Relaxed structures from a DFT study of Ti at the coincidence interface of Cu(111) with O-terminated α-quartz SiO2(0001)

They can include metastable forms and reference structures, such as a clean host or a free molecule. Learned potentials proposed many of the starting structures, and made any amorphous part.

A periodic cell (Cu86O36Si15Ti), relaxed in r2SCAN with the first 21 atoms held:
138
Lattice="7.585 4.3792 0 -7.585 4.3792 0 0.9284 1.6236 25.1475" pbc="T T T"
Si -5.202 5.273 21.644
Si -0.145 5.273 21.644
Si 4.911 5.273 21.644
O -0.626 3.957 22.442
O 4.431 3.957 22.442
O 1.903 8.336 22.442
O -5.014 6.44 22.781
O 0.042 6.44 22.781
O 5.099 6.44 22.781
Cu -2.304 3.803 23.806
Cu 2.752 3.803 23.806
Cu 0.224 8.182 23.806
Cu 0.218 3.717 24.172
Cu -6.228 5.935 24.248
Cu -3.625 5.899 24.156
Cu -1.172 5.935 24.248
Cu 1.432 5.899 24.156
Cu 3.885 5.936 24.248
Cu 6.489 5.899 24.156
Cu -2.31 8.096 24.172
Cu 2.747 8.097 24.172
Cu -2.052 1.413 1
Cu 0.505 1.431 1.014
Cu -3.324 3.575 0.985
Cu 1.733 3.575 0.984
Cu -4.58 5.793 0.998
Cu -2.02 5.813 1.012
Cu 0.477 5.792 1
Cu 3.035 5.811 1.013
Cu -0.795 7.954 0.983
Cu -5.83 3.585 1.066
Cu -0.775 3.585 1.067
Cu 4.282 3.587 1.067
Cu -2.06 2.879 3.075
Cu 0.486 2.879 3.096
Cu 2.996 2.88 3.072
Cu -5.838 5.073 3.068
Cu -3.31 5.069 3.056
Cu -0.783 5.073 3.072
Cu 1.744 5.066 3.06
Cu 4.272 5.075 3.073
Cu 6.8 5.066 3.061
Cu -2.04 7.262 3.094
Cu 0.47 7.26 3.07
Cu 3.019 7.258 3.097
Cu -0.799 2.154 5.129
Cu 1.741 2.155 5.139
Cu -4.573 4.357 5.129
Cu -2.055 4.352 5.128
Cu 0.471 4.351 5.135
Cu 2.998 4.351 5.128
Cu 5.526 4.361 5.136
Cu -3.323 6.543 5.12
Cu -0.784 6.543 5.136
Cu 1.735 6.536 5.123
Cu 0.476 8.732 5.123
Cu 4.272 6.537 5.152
Cu 0.461 1.44 7.184
Cu -3.306 3.629 7.205
Cu -0.802 3.617 7.182
Cu 1.729 3.62 7.193
Cu 4.256 3.636 7.184
Cu -4.577 5.824 7.2
Cu -2.059 5.827 7.165
Cu 0.472 5.814 7.196
Cu 2.997 5.811 7.186
Cu 5.524 5.821 7.243
Cu -0.795 8.029 7.181
Cu 1.746 8.011 7.159
Cu 0.439 2.908 9.245
Cu -5.878 5.095 9.202
Cu -3.299 5.107 9.249
Cu -0.832 5.075 9.21
Cu -2.06 7.301 9.204
Cu 0.479 7.307 9.195
Cu 2.997 7.279 9.209
Cu -2.047 2.917 9.336
Cu 3 2.928 9.259
Cu 1.734 5.088 9.257
Cu 4.23 5.084 9.275
Cu 6.796 5.123 9.311
Cu 1.729 2.153 11.183
Cu -4.634 4.403 11.159
Cu 0.413 4.418 11.22
Cu 5.508 4.372 11.246
Cu -0.775 6.534 11.153
Cu 4.22 6.534 11.255
Cu -3.306 6.587 11.264
Cu 1.727 6.585 11.273
Cu -2.116 4.375 11.441
Cu 2.97 4.362 11.44
Cu 0.453 8.735 11.356
Cu -0.8 2.204 11.468
Cu 1.111 3.294 13.257
Cu 3.113 7.633 13.252
O -2.839 4.245 13.417
O 2.714 4.179 13.483
O -0.013 8.635 13.546
O -0.478 2.419 13.592
Ti -0.31 6.867 13.55
O -2.212 6.829 13.749
O 1.597 6.563 14.049
Si -2.502 5.398 14.47
Si 7.497 5.556 14.529
Si 2.456 5.282 14.623
O -0.875 5.342 15.019
O -6.186 5.759 15.168
O 3.869 5.821 15.201
O 6.421 5.207 15.678
O -3.583 5.332 15.671
O 1.541 4.682 15.835
Si -5.086 5.391 16.307
Si 4.95 5.369 16.326
Si 0.078 5.117 16.364
O 4.481 3.965 16.967
O 2.049 8.363 16.965
O -0.576 3.892 17.131
O 0.156 6.511 17.18
O 5.014 6.534 17.433
O -5.048 6.554 17.411
Si 1.033 7.626 18.003
Si 3.52 3.271 18.081
Si -1.604 3.21 18.178
O 2.571 4.385 18.742
O 0.033 8.712 18.666
O -2.542 4.366 18.771
O 1.908 6.895 19.136
O -3.117 6.924 19.163
O -0.682 2.462 19.253
Si 7.438 5.44 19.857
Si -2.663 5.545 19.876
Si 2.4 5.536 19.866
O -6.293 5.71 20.525
O -1.214 5.774 20.533
O 3.834 5.796 20.548
O 6.331 4.941 20.914
O 1.29 5.044 20.918
O -3.76 5.062 20.94

A periodic cell (Cu87O36Si15Ti), relaxed in r2SCAN with the first 21 atoms held:
139
Lattice="7.585 4.3792 0 -7.585 4.3792 0 0.9284 1.6236 25.1475" pbc="T T T"
Si -5.202 5.273 21.644
Si -0.145 5.273 21.644
Si 4.911 5.273 21.644
O -0.626 3.957 22.442
O 4.431 3.957 22.442
O 1.903 8.336 22.442
O -5.014 6.44 22.781
O 0.042 6.44 22.781
O 5.099 6.44 22.781
Cu -2.304 3.803 23.806
Cu 2.752 3.803 23.806
Cu 0.224 8.182 23.806
Cu 0.218 3.717 24.172
Cu -6.228 5.935 24.248
Cu -3.625 5.899 24.156
Cu -1.172 5.935 24.248
Cu 1.432 5.899 24.156
Cu 3.885 5.936 24.248
Cu 6.489 5.899 24.156
Cu -2.31 8.096 24.172
Cu 2.747 8.097 24.172
Cu -2.047 1.4 0.986
Cu 0.512 1.422 1.002
Cu -3.321 3.56 0.97
Cu 1.737 3.562 0.973
Cu -4.577 5.78 0.989
Cu -2.018 5.799 1.002
Cu 0.481 5.78 0.989
Cu 3.039 5.8 1.003
Cu -0.792 7.938 0.972
Cu -5.828 3.573 1.057
Cu -0.771 3.574 1.053
Cu 4.287 3.572 1.054
Cu -2.054 2.855 3.043
Cu -3.308 5.041 3.036
Cu 1.755 5.046 3.041
Cu 4.286 5.049 3.045
Cu 6.811 5.04 3.035
Cu -0.775 5.052 3.046
Cu 0.496 2.861 3.067
Cu 3.006 2.858 3.05
Cu -5.834 5.052 3.051
Cu -2.031 7.23 3.073
Cu 0.478 7.233 3.054
Cu 3.023 7.236 3.073
Cu -0.783 2.125 5.075
Cu 1.751 2.133 5.103
Cu -4.582 4.321 5.103
Cu -2.048 4.316 5.082
Cu 0.487 4.33 5.096
Cu 3.024 4.322 5.095
Cu 5.55 4.31 5.097
Cu -3.316 6.501 5.092
Cu -0.771 6.497 5.116
Cu 1.749 6.507 5.104
Cu 4.282 6.5 5.1
Cu 0.485 8.689 5.1
Cu 0.481 1.393 7.114
Cu -3.325 3.583 7.125
Cu -0.778 3.589 7.109
Cu 1.762 3.615 7.134
Cu 4.288 3.577 7.141
Cu -2.05 5.765 7.129
Cu 5.552 5.759 7.131
Cu -4.592 5.781 7.159
Cu 0.503 5.785 7.187
Cu 3.02 5.783 7.153
Cu -0.762 7.942 7.166
Cu 1.742 7.96 7.175
Cu -2.052 2.857 9.112
Cu 0.505 2.866 9.112
Cu 3.013 2.879 9.191
Cu -5.893 5.04 9.206
Cu -0.781 5.038 9.155
Cu 4.271 5.036 9.169
Cu 6.826 5.016 9.171
Cu -3.336 5.053 9.165
Cu -2.039 7.197 9.184
Cu 2.996 7.247 9.223
Cu 1.787 5.085 9.257
Cu 0.509 7.237 9.335
Cu -0.768 2.119 11.074
Cu 0.507 4.316 11.134
Cu 5.517 4.314 11.122
Cu 4.32 6.481 11.137
Cu 1.745 2.122 11.186
Cu -2.107 4.306 11.161
Cu -4.621 4.388 11.189
Cu -0.801 6.414 11.238
Cu 3.03 4.296 11.33
Cu -3.309 6.511 11.265
Cu 1.794 6.531 11.466
Cu 0.426 8.693 11.458
Cu -0.768 3.556 12.96
Cu -1.833 7.525 13.188
Cu 3.725 7.644 13.178
O -0.253 8.645 13.447
Ti 2.335 2.406 13.602
O 2.601 4.169 13.612
O 2.118 6.719 13.551
O 0.421 2.453 14.04
O -2.322 3.935 14.034
O -3.39 6.439 14.07
Si 2.508 5.517 14.533
Si 7.687 5.317 14.586
Si -2.556 5.273 14.868
O -5.846 5.214 15.084
O 3.989 5.727 15.181
O -1.122 5.902 15.287
O 1.419 5.214 15.691
O 6.584 5.219 15.764
O -3.449 4.887 16.159
Si 5.06 5.356 16.343
Si -0.03 5.38 16.379
Si -4.988 5.17 16.507
O -0.552 3.976 16.983
O 4.552 3.968 17.005
O 2.525 2.224 17.254
O 1.993 8.303 17.274
O 5.104 6.548 17.419
O 0.046 6.501 17.522
Si 3.506 3.279 18.045
Si -1.517 3.278 18.095
Si 0.934 7.61 18.274
O 2.549 4.412 18.686
O -2.467 4.373 18.778
O -0.062 8.751 18.791
O -0.571 2.563 19.185
O -3.208 6.879 19.152
O 1.827 6.909 19.4
Si -2.66 5.537 19.881
Si 2.377 5.478 19.907
Si 7.447 5.558 19.892
O 3.833 5.728 20.534
O -6.259 5.767 20.521
O -1.22 5.815 20.551
O 1.286 4.924 20.949
O -3.755 5.036 20.943
O 6.364 5.074 20.965

A periodic cell (Cu87O36Si15Ti), relaxed in r2SCAN with the first 21 atoms held:
139
Lattice="7.585 4.3792 0 -7.585 4.3792 0 0.9284 1.6236 25.1475" pbc="T T T"
Si -5.202 5.273 21.644
Si -0.145 5.273 21.644
Si 4.911 5.273 21.644
O -0.626 3.957 22.442
O 4.431 3.957 22.442
O 1.903 8.336 22.442
O -5.014 6.44 22.781
O 0.042 6.44 22.781
O 5.099 6.44 22.781
Cu -2.304 3.803 23.806
Cu 2.752 3.803 23.806
Cu 0.224 8.182 23.806
Cu 0.218 3.717 24.172
Cu -6.228 5.935 24.248
Cu -3.625 5.899 24.156
Cu -1.172 5.935 24.248
Cu 1.432 5.899 24.156
Cu 3.885 5.936 24.248
Cu 6.489 5.899 24.156
Cu -2.31 8.096 24.172
Cu 2.747 8.097 24.172
Cu -2.053 1.416 0.985
Cu 0.508 1.435 1.001
Cu -3.324 3.576 0.973
Cu 1.733 3.576 0.976
Cu -4.581 5.796 0.986
Cu -2.019 5.814 1
Cu 0.477 5.795 0.985
Cu 3.037 5.814 1.001
Cu -0.795 7.955 0.974
Cu -5.829 3.588 1.055
Cu -0.774 3.586 1.051
Cu 4.283 3.588 1.055
Cu -2.061 2.884 3.044
Cu -5.84 5.081 3.047
Cu -3.311 5.074 3.034
Cu -0.778 5.076 3.044
Cu 1.747 5.071 3.038
Cu 4.275 5.077 3.05
Cu 6.799 5.07 3.033
Cu 0.471 7.262 3.046
Cu 0.487 2.884 3.069
Cu 2.999 2.885 3.052
Cu -2.039 7.263 3.072
Cu 3.019 7.266 3.07
Cu -0.803 2.163 5.079
Cu 1.739 2.172 5.107
Cu -4.585 4.37 5.093
Cu -2.051 4.359 5.084
Cu 0.484 4.358 5.1
Cu 3.006 4.356 5.102
Cu 5.529 4.353 5.105
Cu -3.322 6.548 5.093
Cu -0.779 6.538 5.101
Cu 1.741 6.546 5.085
Cu 4.27 6.545 5.104
Cu 0.469 8.734 5.086
Cu 0.458 1.447 7.112
Cu -0.788 3.633 7.117
Cu -3.326 3.653 7.127
Cu -2.058 5.831 7.127
Cu 0.499 5.822 7.149
Cu 3.002 5.827 7.143
Cu 5.517 5.813 7.15
Cu -0.794 7.998 7.149
Cu 1.731 8.021 7.121
Cu 1.755 3.644 7.178
Cu 4.26 3.63 7.167
Cu -4.591 5.851 7.154
Cu -2.068 2.912 9.129
Cu -5.876 5.113 9.141
Cu -0.794 5.111 9.12
Cu 0.478 2.903 9.154
Cu 4.224 5.089 9.213
Cu 6.789 5.093 9.168
Cu -3.345 5.153 9.181
Cu -2.081 7.292 9.217
Cu 0.49 7.296 9.185
Cu 2.98 7.314 9.157
Cu 3.021 2.936 9.31
Cu 1.768 5.121 9.26
Cu -2.077 4.393 11.093
Cu 0.413 4.388 11.129
Cu -0.769 6.544 11.136
Cu 4.22 6.582 11.134
Cu 1.728 2.123 11.199
Cu -0.778 2.193 11.173
Cu -4.618 4.416 11.167
Cu 5.507 4.45 11.201
Cu 1.72 6.609 11.31
Cu 0.439 8.754 11.258
Cu -3.281 6.584 11.444
Cu 2.944 4.367 11.467
Cu -2.109 2.96 12.983
Cu 0.958 3.264 13.174
Cu -1.072 7.785 13.169
O 2.565 4.199 13.525
O -2.653 6.667 13.456
O 2.09 6.75 13.6
Ti 2.341 8.511 13.575
O -3.34 4.097 13.999
O -0.568 2.664 14.107
O 0.502 8.906 14.05
Si 2.177 5.398 14.514
Si -3.014 5.6 14.578
Si 7.264 5.677 14.888
O -4.632 5.715 15.112
O 0.697 5.215 15.162
O 5.83 5.024 15.255
O -1.913 5.631 15.75
O 3.269 5.662 15.673
O 0.57 1.623 16.198
Si -0.408 5.394 16.329
Si 4.691 5.346 16.365
Si -5.507 5.543 16.512
O 2.026 8.376 16.982
O 4.566 3.986 17.21
O -0.476 4.05 17.2
O 5.136 6.617 17.245
O 0.017 6.658 17.23
O -4.86 6.48 17.601
Si 0.995 7.652 18.038
Si -1.559 3.275 18.117
Si 3.581 3.281 18.27
O -2.566 4.384 18.73
O 0.062 8.775 18.717
O 2.535 4.37 18.799
O 1.885 6.886 19.135
O -0.715 2.495 19.238
O -3.094 6.969 19.387
Si -2.664 5.5 19.906
Si 7.438 5.506 19.882
Si 2.389 5.551 19.893
O -1.194 5.714 20.512
O -6.289 5.776 20.548
O 3.844 5.803 20.537
O 6.347 4.978 20.938
O -3.763 4.987 20.955
O 1.315 5.061 20.973

A periodic cell (Cu87O36Si15), relaxed in r2SCAN with the first 21 atoms held:
138
Lattice="7.585 4.3792 0 -7.585 4.3792 0 0.9284 1.6236 25.1475" pbc="T T T"
Si -5.202 5.273 21.644
Si -0.145 5.273 21.644
Si 4.911 5.273 21.644
O -0.626 3.957 22.442
O 4.431 3.957 22.442
O 1.903 8.336 22.442
O -5.014 6.44 22.781
O 0.042 6.44 22.781
O 5.099 6.44 22.781
Cu -2.304 3.803 23.806
Cu 2.752 3.803 23.806
Cu 0.224 8.182 23.806
Cu 0.218 3.717 24.172
Cu -6.228 5.935 24.248
Cu -3.625 5.899 24.156
Cu -1.172 5.935 24.248
Cu 1.432 5.899 24.156
Cu 3.885 5.936 24.248
Cu 6.489 5.899 24.156
Cu -2.31 8.096 24.172
Cu 2.747 8.097 24.172
Cu -2.029 1.399 1.011
Cu 0.529 1.419 1.018
Cu -3.304 3.562 0.991
Cu 1.753 3.562 0.991
Cu -4.558 5.78 1.014
Cu -2.002 5.798 1.017
Cu 0.5 5.78 1.01
Cu 3.055 5.801 1.019
Cu -0.776 7.94 0.991
Cu -5.812 3.575 1.076
Cu -0.755 3.574 1.07
Cu 4.3 3.574 1.073
Cu -2.015 2.853 3.087
Cu 0.529 2.855 3.104
Cu 3.038 2.858 3.095
Cu -5.798 5.05 3.094
Cu -3.272 5.042 3.079
Cu -0.742 5.049 3.081
Cu 1.788 5.046 3.075
Cu 6.845 5.039 3.075
Cu 4.315 5.051 3.087
Cu -2.003 7.233 3.104
Cu 0.511 7.234 3.092
Cu 3.058 7.238 3.112
Cu -0.727 2.115 5.146
Cu -1.994 4.311 5.14
Cu 0.538 4.319 5.144
Cu 5.592 4.312 5.149
Cu 1.8 2.125 5.17
Cu -4.522 4.323 5.17
Cu 3.063 4.324 5.152
Cu -3.268 6.502 5.154
Cu -0.73 6.499 5.155
Cu 1.801 6.51 5.154
Cu 4.337 6.505 5.164
Cu 0.537 8.69 5.158
Cu 0.56 1.379 7.228
Cu -3.244 3.591 7.227
Cu -0.711 3.575 7.186
Cu 1.819 3.598 7.22
Cu 4.331 3.587 7.209
Cu -1.996 5.764 7.198
Cu 0.557 5.78 7.21
Cu 3.085 5.791 7.222
Cu 5.613 5.755 7.224
Cu -0.714 7.952 7.218
Cu 1.819 7.972 7.243
Cu -4.525 5.78 7.266
Cu -1.96 2.833 9.235
Cu 0.574 2.84 9.234
Cu -0.702 5.041 9.207
Cu -1.988 7.217 9.238
Cu 3.093 2.884 9.326
Cu 4.327 5.034 9.289
Cu 6.923 5.021 9.293
Cu -3.27 5.056 9.325
Cu 1.851 5.072 9.296
Cu 0.581 7.242 9.301
Cu 3.099 7.256 9.328
Cu -5.754 4.995 9.406
Cu -1.912 4.315 11.199
Cu 0.554 4.314 11.216
Cu 5.629 4.331 11.222
Cu -0.689 6.477 11.213
Cu -0.673 2.13 11.298
Cu 1.83 2.102 11.279
Cu 4.407 6.477 11.275
Cu -3.209 6.527 11.366
Cu 1.828 6.519 11.356
Cu 3.084 4.314 11.479
Cu -4.427 4.303 11.561
Cu 0.547 8.693 11.556
O 2.117 6.778 13.191
Cu -1.985 3.111 13.31
O -2.955 6.751 13.327
Cu -1.343 7.582 13.317
Cu 1.191 3.237 13.371
O -3.387 4.217 13.425
O 2.701 4.242 13.471
O 0.17 8.568 13.612
O -0.383 2.353 13.705
Si 2.265 5.615 14.26
Si -3.083 5.513 14.356
Si 7.282 5.37 14.597
O 0.866 5.217 15.052
O 5.806 5.02 15.158
O -1.729 5.53 15.273
O -4.36 5.62 15.316
O 3.368 5.947 15.411
O 0.669 1.342 15.82
Si -0.347 5.342 16.114
Si 4.626 5.362 16.223
Si -5.465 5.394 16.446
O 4.265 3.962 16.942
O -0.534 3.976 16.961
O 2.031 8.27 17.025
O -0.035 6.581 17.116
O 5.143 6.498 17.244
O -5.149 6.452 17.605
Si -1.514 3.207 18.006
Si 0.939 7.547 17.994
Si 3.467 3.197 18.127
O -2.484 4.294 18.712
O 0.017 8.672 18.699
O 2.555 4.278 18.868
O -0.597 2.455 19.094
O 1.788 6.757 19.107
O -3.045 6.863 19.094
Si -2.644 5.472 19.818
Si 7.446 5.462 19.817
Si 2.379 5.488 19.905
O -6.312 5.722 20.55
O -1.21 5.723 20.516
O 3.811 5.813 20.572
O 6.32 5.015 20.884
O -3.777 5.05 20.887
O 1.318 5.019 21.012

A periodic cell (Cu86O36Si15Ti), relaxed in r2SCAN with the first 21 atoms held:
138
Lattice="7.585 4.3792 0 -7.585 4.3792 0 0.9284 1.6236 25.1475" pbc="T T T"
Si -5.202 5.273 21.644
Si -0.145 5.273 21.644
Si 4.911 5.273 21.644
O -0.626 3.957 22.442
O 4.431 3.957 22.442
O 1.903 8.336 22.442
O -5.014 6.44 22.781
O 0.042 6.44 22.781
O 5.099 6.44 22.781
Cu -2.304 3.803 23.806
Cu 2.752 3.803 23.806
Cu 0.224 8.182 23.806
Cu 0.218 3.717 24.172
Cu -6.228 5.935 24.248
Cu -3.625 5.899 24.156
Cu -1.172 5.935 24.248
Cu 1.432 5.899 24.156
Cu 3.885 5.936 24.248
Cu 6.489 5.899 24.156
Cu -2.31 8.096 24.172
Cu 2.747 8.097 24.172
Cu -2.055 1.436 1.001
Cu 0.505 1.451 1.009
Cu -3.324 3.599 0.99
Cu 1.731 3.596 0.99
Cu -4.581 5.815 0.995
Cu -2.021 5.833 1.008
Cu 0.474 5.814 0.994
Cu 3.035 5.831 1.009
Cu -0.796 7.978 0.988
Cu -5.83 3.605 1.064
Cu -0.776 3.606 1.069
Cu 4.281 3.608 1.068
Cu -0.789 0.73 3.062
Cu -4.567 2.919 3.09
Cu -2.064 2.922 3.078
Cu 0.482 2.914 3.095
Cu 2.995 2.918 3.075
Cu -5.839 5.113 3.061
Cu -3.31 5.114 3.06
Cu -0.783 5.113 3.067
Cu 1.74 5.104 3.06
Cu 4.267 5.115 3.075
Cu -2.041 7.305 3.091
Cu 0.469 7.297 3.065
Cu -0.815 2.218 5.136
Cu 1.735 2.21 5.135
Cu -4.575 4.415 5.12
Cu -2.051 4.416 5.13
Cu 0.464 4.397 5.133
Cu 2.992 4.403 5.135
Cu 5.514 4.424 5.14
Cu -3.317 6.611 5.127
Cu -0.786 6.601 5.128
Cu 1.734 6.59 5.112
Cu 0.47 8.788 5.108
Cu 4.263 6.599 5.154
Cu 1.74 8.084 7.134
Cu 0.442 1.512 7.157
Cu -3.3 3.721 7.195
Cu -0.816 3.692 7.218
Cu 1.723 3.678 7.202
Cu 4.249 3.721 7.222
Cu -4.569 5.905 7.176
Cu -2.049 5.911 7.179
Cu 0.47 5.873 7.167
Cu 2.992 5.88 7.182
Cu -0.815 8.103 7.161
Cu 5.49 5.909 7.263
Cu -5.861 5.199 9.144
Cu 0.464 7.386 9.13
Cu -3.295 5.224 9.247
Cu -0.804 5.181 9.227
Cu 1.74 5.156 9.223
Cu 3.019 7.379 9.16
Cu 0.43 2.965 9.251
Cu 3.012 3.009 9.303
Cu 6.754 5.211 9.257
Cu -2.07 7.413 9.251
Cu -2.105 2.985 9.428
Cu 4.192 5.218 9.377
Cu -4.579 4.466 11.125
Cu 1.766 6.656 11.116
Cu 1.753 2.21 11.204
Cu 0.479 4.482 11.209
Cu -0.718 6.691 11.177
Cu 0.462 8.843 11.161
Cu -1.998 4.542 11.32
Cu 5.496 4.574 11.302
Cu -0.775 2.271 11.437
Cu -3.285 6.702 11.354
Cu 2.979 4.495 11.483
Ti 4.124 7.061 12.536
Cu 1.74 8.13 13.039
Cu 1.065 3.233 13.306
O -2.959 6.632 13.322
Cu -1.377 7.583 13.348
O -2.562 4.041 13.427
O -0.446 2.207 13.461
O 2.587 4.226 13.528
O 2.897 6.755 13.912
O 0.139 8.385 14.067
Si -2.91 5.374 14.325
Si 2.361 5.384 14.627
Si 7.276 5.463 14.616
O -4.353 5.15 15.028
O 0.798 5.36 15.06
O 5.797 5.233 15.245
O -1.775 5.668 15.447
O 0.796 1.577 15.704
O 3.246 5.304 15.963
Si -0.358 5.436 16.202
Si -5.357 5.431 16.273
Si 4.774 5.311 16.488
O -0.495 4.049 17.02
O 2.004 8.409 17.035
O -4.748 6.585 17.202
O 0 6.65 17.195
O 5.106 6.651 17.302
O 4.84 3.984 17.394
Si 0.977 7.637 18.03
Si -1.495 3.302 18.062
Si 3.617 3.24 18.165
O 2.556 4.315 18.727
O -2.469 4.391 18.74
O 0.035 8.735 18.735
O -0.588 2.516 19.135
O 1.867 6.824 19.096
O -3.269 6.842 19.369
Si 2.383 5.483 19.839
Si 7.458 5.518 19.849
Si -2.678 5.463 19.931
O -6.267 5.765 20.527
O 3.815 5.752 20.538
O -1.235 5.769 20.565
O 1.28 5.018 20.915
O 6.346 5.052 20.915
O -3.755 4.915 20.991

A periodic cell (Cu86O36Si15Ti), relaxed in r2SCAN with the first 21 atoms held:
138
Lattice="7.585 4.3792 0 -7.585 4.3792 0 0.9284 1.6236 25.1475" pbc="T T T"
Si -5.202 5.273 21.644
Si -0.145 5.273 21.644
Si 4.911 5.273 21.644
O -0.626 3.957 22.442
O 4.431 3.957 22.442
O 1.903 8.336 22.442
O -5.014 6.44 22.781
O 0.042 6.44 22.781
O 5.099 6.44 22.781
Cu -2.304 3.803 23.806
Cu 2.752 3.803 23.806
Cu 0.224 8.182 23.806
Cu 0.218 3.717 24.172
Cu -6.228 5.935 24.248
Cu -3.625 5.899 24.156
Cu -1.172 5.935 24.248
Cu 1.432 5.899 24.156
Cu 3.885 5.936 24.248
Cu 6.489 5.899 24.156
Cu -2.31 8.096 24.172
Cu 2.747 8.097 24.172
Cu -2.046 1.403 1.008
Cu 0.507 1.423 1.021
Cu -3.322 3.567 0.986
Cu 1.737 3.56 0.986
Cu -4.574 5.783 1.01
Cu -2.02 5.8 1.022
Cu 0.481 5.785 1.007
Cu 3.04 5.804 1.02
Cu -0.788 7.947 0.988
Cu -5.827 3.576 1.074
Cu -0.769 3.578 1.074
Cu 4.284 3.578 1.073
Cu -2.055 2.867 3.078
Cu 0.498 2.863 3.109
Cu 3.008 2.863 3.089
Cu 1.754 5.044 3.062
Cu -5.829 5.058 3.081
Cu -3.302 5.05 3.078
Cu -0.772 5.057 3.089
Cu 4.285 5.058 3.088
Cu 6.811 5.051 3.076
Cu -2.025 7.247 3.098
Cu 0.479 7.241 3.088
Cu 3.026 7.244 3.109
Cu -0.795 2.145 5.13
Cu 3.014 4.326 5.149
Cu -3.294 6.526 5.132
Cu 1.746 6.499 5.129
Cu 0.487 8.709 5.141
Cu 1.756 2.136 5.16
Cu -4.569 4.333 5.154
Cu -2.046 4.33 5.151
Cu 0.49 4.326 5.159
Cu 5.549 4.335 5.161
Cu -0.77 6.519 5.167
Cu 4.28 6.521 5.167
Cu 0.465 1.422 7.179
Cu -3.309 3.613 7.246
Cu -0.787 3.603 7.208
Cu 1.759 3.59 7.243
Cu 4.284 3.604 7.207
Cu -4.54 5.806 7.211
Cu -2.035 5.793 7.207
Cu 0.493 5.779 7.236
Cu 3.013 5.78 7.205
Cu 5.538 5.801 7.237
Cu -0.76 7.99 7.242
Cu 1.749 7.954 7.18
Cu -2.024 2.886 9.332
Cu 0.459 2.89 9.27
Cu 3.047 2.905 9.348
Ti -5.851 5.05 9.29
Cu -0.8 5.049 9.266
Cu -3.262 5.078 9.345
Cu 1.771 5.073 9.325
Cu 4.254 5.052 9.265
Cu 6.787 5.086 9.324
Cu -2.054 7.246 9.253
Cu 0.491 7.222 9.327
Cu 3.016 7.221 9.268
Cu 5.505 4.341 11.235
Cu 0.452 4.358 11.241
Cu -0.8 6.493 11.239
Cu 4.277 6.487 11.243
Cu 1.744 2.127 11.31
Cu -4.582 4.347 11.31
Cu 2.994 4.335 11.448
Cu -0.772 2.141 11.462
Cu -2.046 4.314 11.452
Cu -3.316 6.531 11.473
Cu 1.746 6.547 11.458
Cu 0.471 8.699 11.486
Cu -1.502 7.608 13.325
Cu 1.008 3.25 13.357
O 2.586 4.135 13.433
O -2.418 4.151 13.442
Cu 3.63 7.58 13.358
O -0.524 2.283 13.504
O -3.059 6.684 13.507
O 2.05 6.685 13.49
O 0.069 8.492 13.472
Si -2.663 5.412 14.425
Si 2.394 5.404 14.416
Si 7.448 5.394 14.433
O 1.247 1.388 15.203
O -1.294 5.787 15.217
O 3.776 5.751 15.201
O -3.819 5.029 15.494
O 6.302 5.05 15.524
O 1.229 5.056 15.487
Si -5.209 5.308 16.268
Si -0.159 5.319 16.272
Si 4.902 5.312 16.28
O -0.611 3.931 16.954
O 4.452 3.931 16.974
O 1.919 8.307 16.962
O -5.021 6.492 17.343
O 5.07 6.504 17.349
O 0.031 6.491 17.357
Si -1.562 3.221 18.061
Si 3.496 3.217 18.069
Si 0.971 7.598 18.068
O -2.507 4.34 18.733
O 2.54 4.332 18.733
O 0.019 8.712 18.736
O -0.616 2.495 19.144
O -3.15 6.877 19.16
O 1.916 6.877 19.154
Si -2.665 5.499 19.856
Si 2.391 5.498 19.852
Si 7.449 5.5 19.852
O -6.288 5.757 20.541
O -1.232 5.758 20.544
O 3.825 5.752 20.54
O -3.77 5.021 20.924
O 1.286 5.026 20.923
O 6.344 5.029 20.923
